Relaxed surfaces of B2S3 (Cm)

Miller indices refer to the conventional cell with roughly a = 5.5 Å, b = 9.5 Å, c = 3.9 Å, beta = 117.7°. A slab's termination, or an adsorbate's site, needn't be the most stable one. Unless it was free, the lattice is the bulk crystal's, which may come from another functional.

A (001) slab (8 B and 12 S atoms), relaxed in r2SCAN+rVV10 with the first 10 atoms held:
20
Lattice="5.4393 0 0 -2.7196 4.7107 0 0 0 24.1807" pbc="T T F"
S 3.665 0 10.347
B -0.855 1.568 10.317
S 0.967 1.559 10.324
B 1.865 3.143 10.317
S -1.753 3.152 10.324
B 1.011 1.568 13.833
S 2.832 1.559 13.841
B -1.708 3.143 13.833
S 0.113 3.152 13.841
S 0.092 0 13.864
S 1.813 0 6.806
S -0.887 1.56 6.792
B 2.732 1.568 6.797
B 0.012 3.142 6.797
S 1.833 3.151 6.792
S 1.959 0 17.383
S -0.742 1.559 17.365
B 2.878 1.57 17.36
B 0.158 3.141 17.36
S 1.978 3.151 17.365

A (010) slab (8 B and 12 S atoms), relaxed in r2SCAN+rVV10:
20
Lattice="3.9811 0 0 2.5493 4.8049 0 0 0 30.8672" pbc="T T F"
S 2.18 3.784 6.079
B 1.584 2.807 7.211
S 0.915 1.621 8.336
S 6.082 3.994 9.921
B 5.222 2.372 9.958
S 4.78 1.599 11.535
B 6.486 4.792 11.504
S 6.08 3.962 13.073
S 4.788 1.59 14.641
B 6.479 4.789 14.642
B 5.204 2.386 16.226
S 6.063 3.993 16.227
S 4.805 1.56 17.795
S 6.055 4.001 19.332
B 5.211 2.389 19.363
S 4.807 1.591 20.946
B 6.496 4.774 20.909
S 2.189 4.024 22.532
B 0.309 0.404 23.656
S 0.905 1.382 24.788

A (111) slab (24 B and 36 S atoms), relaxed in r2SCAN+rVV10 with the first 22 atoms held:
60
Lattice="7.4555 0 0 -2.6074 10.5617 0 0 0 27.332" pbc="T T F"
S -0.431 1.747 11.377
S -1.735 7.028 11.377
B 0.687 2.969 12.135
S 0.235 4.733 12.135
B -0.617 8.25 12.135
S -1.069 10.014 12.135
B 2.668 0.661 12.897
S 2.228 2.425 12.93
B 1.364 5.942 12.897
S 0.925 7.705 12.93
S 4.218 0.093 13.666
S 2.914 5.374 13.666
B 5.336 1.315 14.424
S 4.884 3.08 14.423
B 4.032 6.596 14.424
S 3.581 8.36 14.423
S 6.877 0.771 15.218
B 6.013 4.288 15.186
S 5.574 6.052 15.218
B 4.71 9.569 15.186
S 0.108 3.721 15.955
S -1.196 9.001 15.955
S 2.637 0.109 6.723
S -1.186 7.601 6.818
B 0.143 8.847 6.844
S 1.701 7.892 6.986
B 0.342 6.686 7.246
S 0.334 2.248 7.263
B 1.135 0.619 7.614
B 1.244 3.685 7.904
S 0.009 5.051 7.928
S 2.924 3.384 8.505
S -2.157 9.963 8.756
S 5.065 1.106 9.238
B 3.665 4.601 9.632
B 3.732 10.347 9.583
S 3.078 6.327 9.756
B 5.633 2.377 10.369
B 4.148 7.544 10.631
S 5.007 4.04 10.698
S 3.148 9.105 10.747
S 0.81 6.722 16.635
B 1.215 4.95 16.721
S 2.024 1.406 16.772
B -0.106 10.212 16.777
B 3.159 2.628 17.492
S 2.741 4.394 17.539
B 1.871 7.904 17.519
S 1.415 9.664 17.618
S 3.523 7.41 18.107
S 4.759 2.099 18.184
B 5.781 3.38 18.984
S 5.366 5.084 19.043
B 4.425 8.435 19.274
B 6.746 0.932 19.767
S -0.165 2.568 19.797
B -0.804 6.21 19.797
S -1.453 8.025 19.976
S 3.599 9.95 20.193
S 0.758 5.87 20.366

A (100) slab (24 B and 36 S atoms), relaxed in r2SCAN+rVV10 with the first 26 atoms held:
60
Lattice="9.4214 0 0 0 7.9621 0 0 0 28.044" pbc="T T F"
S 0 0.569 11.605
S 3.152 0.58 11.634
S 6.269 0.58 11.634
S 0 4.55 11.605
S 3.152 4.561 11.634
S 6.269 4.561 11.634
B 1.568 0.165 12.431
B 7.854 0.165 12.431
B 1.568 4.146 12.431
B 7.854 4.146 12.431
S 1.559 3.287 14.037
S 4.711 3.276 14.007
S 7.863 3.287 14.037
S 1.559 7.268 14.037
S 4.711 7.257 14.007
S 7.863 7.268 14.037
B 3.143 2.872 14.834
B 6.278 2.872 14.834
B 3.143 6.853 14.834
B 6.278 6.853 14.834
S 0 2.001 16.41
S 3.152 2.012 16.439
S 6.269 2.012 16.439
S 0 5.982 16.41
S 3.152 5.993 16.439
S 6.269 5.993 16.439
S 2.593 2.039 5.939
S 6.513 3.762 6.741
S 0.17 4.979 6.736
B 2.231 2.069 7.51
B 7.953 4.548 7.752
B 7.497 3.012 7.981
B 1.046 5.564 8.036
S 7.707 5.935 9.032
S 7.798 1.611 9.07
S 4.704 5.672 9.126
S 4.713 1.781 9.161
S 1.665 2.056 9.176
S 1.779 6.42 9.309
B 6.286 1.283 9.956
B 3.172 1.45 10.041
B 6.311 5.323 9.996
B 3.187 5.396 10.049
B 7.878 5.698 17.246
B 7.87 1.638 17.269
B 1.557 1.675 17.293
B 1.559 5.704 17.316
S 4.708 0.288 18.566
S 4.445 4.074 18.846
S 7.828 0.904 18.93
B 5.998 4.636 18.899
S 1.613 1.024 18.985
S 7.69 4.984 18.961
S 1.514 5.166 19.016
B 6.082 0.921 19.518
B 3.366 0.97 19.544
B 3.149 5.269 19.886
S 5.785 1.585 21.154
S 3.719 1.65 21.164
S 3.485 5.878 21.399
